Relaxed structures: P63/mmc YSF(0001) on P3121 BaZnO2(10-10)

6 cells of YSF(0001) on 2 of BaZnO2(10-10), with [10-10] along [0001]; the film is strained by −2.9% and −3.9% in the plane and +1.7% along its normal. The learned potential PET-MAD placed the film on the substrate, for up to three pairs of terminations. DFT then relaxed up to 6 Å on each side of the interface, with the rest of the substrate held and the rest of the film rigid, and the same atoms of each slab alone.

The interface (24 Ba, 36 F, 48 O, 36 S, 36 Y and 24 Zn atoms), relaxed in r2SCAN+rVV10:
204
Lattice="0 6.7012 0 -11.7255 0 0 0 0 60.48" pbc="T T F"
O -6.508 1.656 7.296
O -0.645 1.656 7.296
Zn -10.591 1.402 7.571
Zn -4.728 1.402 7.571
Zn -7.434 2.989 8.227
Zn -1.572 2.989 8.227
O -9.21 2.436 8.273
O -3.348 2.436 8.273
Ba -7.829 6.457 8.393
Ba -1.966 6.457 8.393
O -10.328 6.549 8.786
O -4.465 6.549 8.786
O -6.747 4.204 9.485
O -0.884 4.204 9.485
Zn -11.223 5.571 10.125
Zn -5.36 5.571 10.125
Ba -10.813 2.254 10.332
Ba -4.95 2.254 10.332
O -6.766 0.233 10.815
O -0.903 0.233 10.815
O -10.477 4.733 11.711
O -4.614 4.733 11.711
Ba -7.785 4.493 11.938
Ba -1.923 4.493 11.938
Zn -7.579 1.11 12.31
Zn -1.716 1.11 12.31
O -9.303 1.955 12.373
O -3.44 1.955 12.373
O -6.371 2.512 13.16
O -0.509 2.512 13.16
Zn -10.51 3.351 13.2
Zn -4.647 3.351 13.2
Ba -10.712 0 13.55
Ba -4.849 0 13.55
O -7.466 6.423 13.792
O -1.604 6.423 13.792
O -9.613 4.189 14.673
O -3.75 4.189 14.673
Ba -7.89 2.234 15.305
Ba -2.027 2.234 15.305
Zn -8.293 5.584 15.305
Zn -2.43 5.584 15.305
O -9.613 0.278 15.937
O -3.75 0.278 15.937
O -7.466 4.746 16.818
O -1.604 4.746 16.818
Ba -10.712 4.467 17.061
Ba -4.849 4.467 17.061
Zn -10.51 1.117 17.41
Zn -4.647 1.117 17.41
O -6.371 1.955 17.451
O -0.509 1.955 17.451
O -9.303 2.512 18.237
O -3.44 2.512 18.237
Zn -7.579 3.351 18.278
Zn -1.716 3.351 18.278
Ba -7.78 0 18.627
Ba -1.918 0 18.627
O -10.398 6.423 18.869
O -4.535 6.423 18.869
O -6.682 4.189 19.75
O -0.819 4.189 19.75
Ba -10.821 2.234 20.382
Ba -4.959 2.234 20.382
Zn -11.225 5.584 20.382
Zn -5.362 5.584 20.382
O -6.682 0.278 21.015
O -0.819 0.278 21.015
O -10.357 4.777 21.855
O -4.604 4.778 21.967
Ba -7.734 4.481 22.124
Ba -1.98 4.477 22.109
Zn -7.558 1.155 22.445
Zn -1.764 1.079 22.491
O -3.477 1.903 22.578
O -9.266 2.04 22.55
O -0.494 2.51 23.194
Zn -10.533 3.415 23.288
O -6.355 2.491 23.363
Zn -4.637 3.345 23.394
Ba -10.656 0.021 23.623
O -7.595 6.456 23.843
Ba -4.977 0.033 24.015
O -1.546 6.363 23.952
O -9.723 4.318 24.769
O -3.74 4.098 24.917
Ba -8.089 2.313 25.327
Zn -8.296 5.577 25.397
Zn -2.48 5.556 25.416
Ba -1.624 2.263 25.497
O -9.588 0.174 26.154
O -3.187 0.566 26.401
F -6.037 0.899 26.416
O -7.011 4.703 26.56
F -10.842 2.409 26.662
O -1.882 4.619 27.027
Ba -11.009 4.77 27.046
Ba -4.808 3.15 27.2
F -0.485 0.351 27.445
F -7.978 1.623 27.857
F -4.704 5.54 27.976
Y -6.822 6.22 28.021
Y -10.082 0.998 28.093
Y -2.584 6.285 28.198
F -8.996 5.773 28.432
S -4.815 0.963 30.097
S -6.736 4.305 30.2
S -2.859 4.297 30.241
S -0.862 0.894 30.252
S -10.75 4.138 30.29
S -8.761 1.006 30.513
Y -2.867 2.047 31.714
Y -8.751 5.345 31.716
Y -6.732 2.082 31.805
Y -4.818 5.418 31.762
Y -0.906 5.357 31.805
Y -10.711 2.041 31.979
S -1.006 3.141 33.337
S -8.681 3.184 33.335
S -4.777 3.177 33.279
S -10.683 6.417 33.331
S -6.773 6.508 33.272
S -2.876 6.54 33.275
F -8.727 0.929 36.051
F -4.819 0.929 36.051
F -0.91 0.929 36.051
F -10.682 2.046 36.053
F -6.773 2.046 36.053
F -2.865 2.046 36.053
Y -8.727 3.163 36.051
Y -4.819 3.163 36.051
Y -0.911 3.163 36.051
F -10.681 4.28 36.051
F -6.773 4.28 36.051
F -2.864 4.28 36.051
F -8.727 5.396 36.053
F -4.819 5.396 36.053
F -0.91 5.396 36.053
Y -10.682 6.513 36.051
Y -6.773 6.513 36.051
Y -2.865 6.513 36.051
S -8.727 3.152 38.79
S -4.819 3.152 38.79
S -0.91 3.152 38.79
S -10.681 6.502 38.79
S -6.773 6.502 38.79
S -2.865 6.502 38.79
Y -10.682 2.043 40.299
Y -6.774 2.043 40.299
Y -2.865 2.043 40.299
Y -8.728 5.393 40.299
Y -4.82 5.393 40.299
Y -0.911 5.393 40.299
S -8.728 0.932 41.807
S -4.82 0.932 41.807
S -0.911 0.932 41.807
S -10.682 4.283 41.807
S -6.774 4.283 41.807
S -2.865 4.283 41.807
Y -8.727 0.927 44.545
Y -4.818 0.927 44.545
Y -0.91 0.927 44.545
F -10.681 2.044 44.544
F -6.772 2.044 44.544
F -2.864 2.044 44.544
F -8.727 3.161 44.548
F -4.818 3.161 44.548
F -0.91 3.161 44.548
Y -10.681 4.278 44.545
Y -6.773 4.278 44.545
Y -2.864 4.278 44.545
F -8.726 5.395 44.544
F -4.818 5.395 44.544
F -0.909 5.395 44.544
F -10.681 6.511 44.548
F -6.772 6.511 44.548
F -2.864 6.511 44.548
S -8.727 0.934 47.284
S -4.819 0.934 47.284
S -0.91 0.934 47.284
S -10.682 4.284 47.284
S -6.773 4.284 47.284
S -2.865 4.284 47.284
Y -10.681 2.02 48.822
Y -6.772 2.02 48.822
Y -2.864 2.02 48.822
Y -8.725 5.413 48.768
Y -4.816 5.413 48.768
Y -0.908 5.413 48.768
S -10.678 6.47 50.305
S -6.77 6.47 50.305
S -2.861 6.47 50.305
S -8.727 3.197 50.359
S -4.819 3.197 50.359
S -0.91 3.197 50.359
Y -10.673 4.337 52.253
Y -6.764 4.337 52.253
Y -2.856 4.337 52.253
F -8.718 5.019 52.964
F -4.81 5.019 52.964
F -0.901 5.019 52.964
F -10.68 2.586 53.174
F -6.772 2.586 53.174
F -2.863 2.586 53.174

The strained slab of P63/mmc YSF(0001) alone (36 F, 36 S and 36 Y atoms), relaxed in r2SCAN+rVV10:
108
Lattice="0 6.7012 0 -11.7255 0 0 0 0 40.32" pbc="T T F"
F -8.688 4.832 7.285
F -4.79 4.826 7.276
F -0.873 4.835 7.286
F -10.646 2.415 7.496
F -6.738 2.409 7.5
F -2.829 2.415 7.496
Y -8.692 3.087 8.199
Y -4.784 3.087 8.2
Y -0.875 3.089 8.2
S -10.65 4.225 10.083
S -6.741 4.225 10.083
S -2.834 4.225 10.082
S -8.697 1.009 10.179
S -4.788 1.008 10.179
S -0.879 1.009 10.178
Y -8.696 5.433 11.59
Y -4.788 5.433 11.591
Y -0.879 5.433 11.59
Y -10.651 2.043 11.742
Y -6.743 2.042 11.742
Y -2.834 2.042 11.741
S -8.698 3.231 13.189
S -4.789 3.23 13.189
S -0.881 3.231 13.188
S -10.652 6.461 13.156
S -6.744 6.461 13.156
S -2.835 6.461 13.156
F -8.714 0.95 15.918
F -4.806 0.95 15.918
F -0.897 0.95 15.918
F -10.668 2.066 15.92
F -6.76 2.066 15.92
F -2.852 2.066 15.92
Y -8.714 3.183 15.917
Y -4.806 3.183 15.917
Y -0.897 3.183 15.917
F -10.668 4.3 15.918
F -6.76 4.3 15.918
F -2.851 4.3 15.918
F -8.714 5.417 15.92
F -4.806 5.417 15.92
F -0.897 5.417 15.92
Y -10.669 6.533 15.917
Y -6.76 6.533 15.917
Y -2.852 6.533 15.917
S -8.714 3.172 18.657
S -4.806 3.172 18.657
S -0.897 3.172 18.657
S -10.668 6.523 18.657
S -6.76 6.523 18.657
S -2.851 6.523 18.657
Y -10.669 2.063 20.166
Y -6.761 2.063 20.166
Y -2.852 2.063 20.166
Y -8.715 5.413 20.166
Y -4.806 5.413 20.166
Y -0.898 5.413 20.166
S -8.715 0.952 21.674
S -4.807 0.952 21.674
S -0.898 0.952 21.674
S -10.669 4.303 21.674
S -6.761 4.303 21.674
S -2.852 4.303 21.674
Y -8.714 0.947 24.412
Y -4.805 0.947 24.412
Y -0.897 0.947 24.412
F -10.668 2.065 24.41
F -6.759 2.065 24.41
F -2.851 2.065 24.41
F -8.713 3.181 24.415
F -4.805 3.181 24.415
F -0.896 3.181 24.415
Y -10.668 4.298 24.412
Y -6.76 4.298 24.412
Y -2.851 4.298 24.412
F -8.713 5.415 24.41
F -4.805 5.415 24.41
F -0.896 5.415 24.41
F -10.668 6.531 24.415
F -6.759 6.531 24.415
F -2.851 6.531 24.415
S -8.714 0.954 27.151
S -4.806 0.954 27.151
S -0.897 0.954 27.151
S -10.668 4.304 27.151
S -6.76 4.304 27.151
S -2.852 4.304 27.151
Y -8.712 5.433 28.635
Y -4.803 5.433 28.635
Y -0.895 5.433 28.635
Y -10.668 2.04 28.689
Y -6.759 2.04 28.689
Y -2.851 2.04 28.689
S -8.714 3.217 30.226
S -4.806 3.217 30.226
S -0.897 3.217 30.226
S -10.665 6.49 30.172
S -6.757 6.49 30.172
S -2.848 6.49 30.172
Y -10.66 4.357 32.119
Y -6.751 4.357 32.119
Y -2.843 4.357 32.119
F -8.705 5.039 32.831
F -4.797 5.039 32.831
F -0.888 5.039 32.831
F -10.667 2.606 33.04
F -6.758 2.606 33.04
F -2.85 2.606 33.04

The interface (24 Ba, 36 F, 48 O, 36 S, 36 Y and 24 Zn atoms), relaxed in r2SCAN+rVV10:
204
Lattice="0 6.7012 0 -11.7255 0 0 0 0 60.48" pbc="T T F"
Ba -10.864 4.152 7.149
Ba -5.002 4.152 7.149
O -7.496 4.737 7.188
O -1.633 4.737 7.188
O -6.314 1.936 7.848
O -0.451 1.936 7.848
Zn -10.633 1.004 8.117
Zn -4.771 1.004 8.117
Zn -7.667 3.288 8.421
Zn -1.804 3.288 8.421
O -9.308 2.29 8.606
O -3.445 2.29 8.606
Ba -7.765 6.571 8.816
Ba -1.903 6.571 8.816
O -10.425 6.035 8.927
O -4.562 6.035 8.927
O -6.777 4.135 10.063
O -0.915 4.135 10.063
Zn -11.28 5.524 10.617
Zn -5.418 5.524 10.617
Ba -10.883 2.341 10.755
Ba -5.021 2.341 10.755
O -6.596 0.277 11.309
O -0.734 0.277 11.309
O -10.398 4.746 12.162
O -4.535 4.746 12.162
Ba -7.78 4.467 12.404
Ba -1.918 4.467 12.404
Zn -7.579 1.117 12.754
Zn -1.716 1.117 12.754
O -9.303 1.955 12.794
O -3.44 1.955 12.794
O -6.371 2.512 13.581
O -0.509 2.512 13.581
Zn -10.51 3.351 13.621
Zn -4.647 3.351 13.621
Ba -10.712 0 13.97
Ba -4.849 0 13.97
O -7.466 6.423 14.213
O -1.604 6.423 14.213
O -9.613 4.189 15.094
O -3.75 4.189 15.094
Ba -7.89 2.234 15.726
Ba -2.027 2.234 15.726
Zn -8.293 5.584 15.726
Zn -2.43 5.584 15.726
O -9.613 0.278 16.358
O -3.75 0.278 16.358
O -7.466 4.746 17.239
O -1.604 4.746 17.239
Ba -10.712 4.467 17.482
Ba -4.849 4.467 17.482
Zn -10.51 1.117 17.831
Zn -4.647 1.117 17.831
O -6.371 1.955 17.872
O -0.509 1.955 17.872
O -9.303 2.512 18.658
O -3.44 2.512 18.658
Zn -7.579 3.351 18.698
Zn -1.716 3.351 18.698
Ba -7.78 0 19.048
Ba -1.918 0 19.048
O -10.398 6.423 19.29
O -4.535 6.423 19.29
O -6.682 4.189 20.171
O -0.819 4.189 20.171
Ba -10.821 2.234 20.803
Ba -4.959 2.234 20.803
Zn -11.225 5.584 20.803
Zn -5.362 5.584 20.803
O -0.808 0.289 21.406
O -6.674 0.296 21.463
O -10.314 4.768 22.276
O -4.688 4.754 22.424
Ba -2.008 4.477 22.503
Ba -7.678 4.426 22.594
Zn -1.778 1.144 22.845
O -3.539 1.833 22.927
O -9.222 2.018 22.886
Zn -7.533 1.127 22.955
O -0.477 2.525 23.589
Zn -10.481 3.382 23.704
Zn -4.599 3.303 23.847
Ba -10.725 0.069 23.894
O -6.331 2.451 23.962
O -1.463 6.43 24.203
Ba -4.932 0.07 24.431
O -7.585 6.436 24.428
O -3.266 4.014 25.027
O -9.604 3.946 25.293
Zn -2.384 5.572 25.583
Zn -8.652 5.516 25.696
Ba -7.968 2.136 26.04
Ba -1.545 2.324 25.97
O -9.954 0.109 26.432
O -2.989 0.368 26.655
F -5.949 0.726 26.974
F -7.438 4.737 27.212
F -1.412 4.685 27.308
F -4.532 5.227 27.756
F -0.582 0.558 28.096
F -8.248 0.52 28.36
Y -2.573 6.164 28.442
Y -10.325 6.437 28.397
Y -6.358 6.073 28.533
S -8.35 4.945 30.369
S -0.5 4.987 30.362
S -6.311 1.518 30.496
S -2.534 1.52 30.461
S -10.309 1.584 30.465
S -4.448 5.008 30.524
Y -10.302 3.829 31.927
Y -2.46 3.798 31.907
Y -8.334 0.484 31.978
Y -0.532 0.484 31.995
Y -6.394 3.783 31.956
Y -4.427 0.482 32.124
S -8.358 2.729 33.468
S -0.522 2.743 33.463
S -4.412 2.781 33.498
S -10.289 6.043 33.477
S -6.433 6.013 33.509
S -2.432 6.003 33.505
F -8.337 0.474 36.234
F -4.428 0.474 36.234
F -0.52 0.474 36.234
F -10.291 1.591 36.231
F -6.383 1.591 36.231
F -2.474 1.591 36.231
Y -8.337 2.708 36.231
Y -4.429 2.708 36.231
Y -0.52 2.708 36.231
F -10.291 3.825 36.234
F -6.383 3.825 36.234
F -2.474 3.825 36.234
F -8.337 4.941 36.231
F -4.428 4.941 36.231
F -0.52 4.941 36.231
Y -10.291 6.059 36.231
Y -6.383 6.059 36.231
Y -2.474 6.059 36.231
S -8.337 2.719 38.97
S -4.428 2.719 38.97
S -0.52 2.719 38.97
S -10.291 6.069 38.97
S -6.383 6.069 38.97
S -2.474 6.069 38.97
Y -8.338 0.477 40.479
Y -4.429 0.477 40.479
Y -0.521 0.477 40.479
Y -10.292 3.828 40.479
Y -6.383 3.828 40.479
Y -2.475 3.828 40.479
S -10.292 1.588 41.988
S -6.384 1.588 41.988
S -2.475 1.588 41.988
S -8.338 4.939 41.988
S -4.429 4.939 41.988
S -0.521 4.939 41.988
F -8.336 0.476 44.724
F -4.428 0.476 44.724
F -0.519 0.476 44.724
Y -10.291 1.593 44.725
Y -6.382 1.593 44.725
Y -2.474 1.593 44.725
F -8.336 2.71 44.729
F -4.428 2.71 44.729
F -0.519 2.71 44.729
F -10.29 3.826 44.724
F -6.382 3.826 44.724
F -2.473 3.826 44.724
Y -8.336 4.944 44.725
Y -4.428 4.944 44.725
Y -0.519 4.944 44.725
F -10.29 6.061 44.729
F -6.382 6.061 44.729
F -2.474 6.061 44.729
S -10.291 1.586 47.465
S -6.383 1.586 47.465
S -2.474 1.586 47.465
S -8.337 4.937 47.465
S -4.428 4.937 47.465
S -0.52 4.937 47.465
Y -10.289 3.809 48.949
Y -6.38 3.809 48.949
Y -2.472 3.809 48.949
Y -8.336 0.5 49.002
Y -4.428 0.5 49.002
Y -0.519 0.5 49.002
S -8.334 2.751 50.486
S -4.425 2.751 50.486
S -0.517 2.751 50.486
S -10.291 6.024 50.539
S -6.383 6.024 50.539
S -2.474 6.024 50.539
Y -8.328 4.884 52.433
Y -4.42 4.884 52.433
Y -0.511 4.884 52.433
F -10.282 4.202 53.144
F -6.374 4.202 53.144
F -2.465 4.202 53.144
F -8.335 6.635 53.354
F -4.427 6.635 53.354
F -0.518 6.635 53.354

The interface (24 Ba, 36 F, 48 O, 36 S, 36 Y and 24 Zn atoms), relaxed in r2SCAN+rVV10:
204
Lattice="0 6.7012 0 -11.7255 0 0 0 0 60.48" pbc="T T F"
Ba -10.751 6.277 6.969
Ba -4.889 6.277 6.969
O -7.195 0.009 7.453
O -1.333 0.009 7.453
O -9.625 4.282 7.953
O -3.762 4.282 7.953
Ba -7.984 2.219 8.595
Ba -2.122 2.219 8.595
Zn -8.244 5.579 8.554
Zn -2.381 5.579 8.554
O -9.693 0.324 9.172
O -3.83 0.324 9.172
O -7.486 4.763 10.135
O -1.623 4.763 10.135
Ba -10.692 4.463 10.353
Ba -4.829 4.463 10.353
Zn -10.542 1.115 10.693
Zn -4.679 1.115 10.693
O -6.381 1.979 10.717
O -0.518 1.979 10.717
O -9.287 2.486 11.49
O -3.425 2.486 11.49
Zn -7.574 3.363 11.552
Zn -1.711 3.363 11.552
Ba -7.784 0.011 11.912
Ba -1.921 0.011 11.912
O -10.413 6.441 12.161
O -4.55 6.441 12.161
O -6.682 4.189 13.035
O -0.819 4.189 13.035
Ba -10.821 2.234 13.667
Ba -4.959 2.234 13.667
Zn -11.225 5.584 13.667
Zn -5.362 5.584 13.667
O -6.682 0.278 14.299
O -0.819 0.278 14.299
O -10.398 4.746 15.18
O -4.535 4.746 15.18
Ba -7.78 4.467 15.423
Ba -1.918 4.467 15.423
Zn -7.579 1.117 15.772
Zn -1.716 1.117 15.772
O -9.303 1.955 15.812
O -3.44 1.955 15.812
O -6.371 2.512 16.599
O -0.509 2.512 16.599
Zn -10.51 3.351 16.639
Zn -4.647 3.351 16.639
Ba -10.712 0 16.989
Ba -4.849 0 16.989
O -7.466 6.423 17.231
O -1.604 6.423 17.231
O -9.613 4.189 18.112
O -3.75 4.189 18.112
Ba -7.89 2.234 18.744
Ba -2.027 2.234 18.744
Zn -8.293 5.584 18.744
Zn -2.43 5.584 18.744
O -9.613 0.278 19.377
O -3.75 0.278 19.377
O -7.466 4.746 20.258
O -1.604 4.746 20.258
Ba -10.712 4.467 20.5
Ba -4.849 4.467 20.5
Zn -10.51 1.117 20.849
Zn -4.647 1.117 20.849
O -6.371 1.955 20.89
O -0.509 1.955 20.89
O -9.282 2.514 21.638
O -3.414 2.506 21.573
Zn -7.573 3.37 21.731
Zn -1.698 3.361 21.79
Ba -1.894 0.035 22.005
Ba -7.828 6.649 22.048
O -10.402 6.455 22.283
O -4.619 6.42 22.381
O -0.723 4.218 23.209
O -6.76 4.178 23.279
Ba -5.139 2.11 23.624
Ba -10.588 2.259 23.821
Zn -11.153 5.635 23.844
Zn -5.485 5.594 23.911
O -0.757 0.4 24.35
O -7.002 0.267 24.478
O -3.156 2.664 24.971
O -10.08 4.78 25.16
Zn -1.653 1.675 25.387
Ba -2.084 5.07 25.53
O -4.803 5.023 25.603
Zn -7.48 1.361 25.919
Ba -7.588 4.715 26.019
Zn -4.407 3.291 26.251
O -9.082 2.366 26.402
Zn -10.697 3.658 26.509
O -0.784 3.024 26.557
O -5.826 2.109 26.698
F -2.119 0.548 27.176
F -7.927 0.14 27.59
F -11.125 0.805 27.727
F -3.449 2.86 28.079
Y -1.132 2.03 28.438
Y -9.243 1.689 28.512
F -7.424 2.995 28.532
F -10.818 3.275 28.493
Y -5.463 2.027 28.794
S -3.387 0.751 30.454
S -7.237 0.729 30.582
S -11.136 0.76 30.605
S -5.296 4.022 30.632
S -1.385 3.979 30.576
S -9.18 4.02 30.757
Y -1.398 6.266 32.008
Y -9.214 6.251 32.141
Y -5.271 6.281 32.101
Y -3.317 2.937 32.15
Y -11.153 2.962 32.199
Y -7.263 2.961 32.235
S -1.405 1.757 33.632
S -11.216 5.236 33.639
S -3.317 5.203 33.605
S -9.204 1.785 33.68
S -5.263 1.789 33.652
S -7.21 5.236 33.657
F -11.154 0.707 36.389
F -7.245 0.707 36.389
F -3.337 0.707 36.389
Y -9.2 1.824 36.389
Y -5.291 1.824 36.389
Y -1.383 1.824 36.389
F -11.154 2.941 36.392
F -7.246 2.941 36.392
F -3.337 2.941 36.392
F -9.2 4.057 36.389
F -5.291 4.057 36.389
F -1.383 4.057 36.389
Y -11.154 5.175 36.389
Y -7.246 5.175 36.389
Y -3.337 5.175 36.389
F -9.2 6.292 36.392
F -5.291 6.292 36.392
F -1.383 6.292 36.392
S -9.2 1.835 39.128
S -5.291 1.835 39.128
S -1.383 1.835 39.128
S -11.154 5.186 39.128
S -7.245 5.186 39.128
S -3.337 5.186 39.128
Y -11.155 2.944 40.637
Y -7.246 2.944 40.637
Y -3.338 2.944 40.637
Y -9.2 6.295 40.637
Y -5.292 6.295 40.637
Y -1.383 6.295 40.637
S -11.155 0.704 42.145
S -7.246 0.704 42.145
S -3.338 0.704 42.145
S -9.201 4.055 42.145
S -5.292 4.055 42.145
S -1.384 4.055 42.145
Y -11.153 0.709 44.883
Y -7.245 0.709 44.883
Y -3.336 0.709 44.883
F -9.199 1.826 44.887
F -5.29 1.826 44.887
F -1.382 1.826 44.887
F -11.153 2.942 44.882
F -7.245 2.942 44.882
F -3.336 2.942 44.882
Y -9.199 4.06 44.883
Y -5.291 4.06 44.883
Y -1.382 4.06 44.883
F -11.153 5.177 44.887
F -7.245 5.177 44.887
F -3.336 5.177 44.887
F -9.199 6.293 44.882
F -5.29 6.293 44.882
F -1.382 6.293 44.882
S -11.154 0.703 47.622
S -7.246 0.703 47.622
S -3.337 0.703 47.622
S -9.2 4.053 47.622
S -5.291 4.053 47.622
S -1.383 4.053 47.622
Y -9.197 6.275 49.107
Y -5.289 6.275 49.107
Y -1.38 6.275 49.107
Y -11.153 2.967 49.16
Y -7.245 2.967 49.16
Y -3.336 2.967 49.16
S -11.151 5.218 50.644
S -7.242 5.218 50.644
S -3.334 5.218 50.644
S -9.2 1.79 50.697
S -5.291 1.79 50.697
S -1.383 1.79 50.697
Y -11.145 0.65 52.591
Y -7.237 0.65 52.591
Y -3.328 0.65 52.591
F -9.191 6.669 53.302
F -5.282 6.669 53.302
F -1.374 6.669 53.302
F -11.152 2.401 53.512
F -7.244 2.401 53.512
F -3.336 2.401 53.512
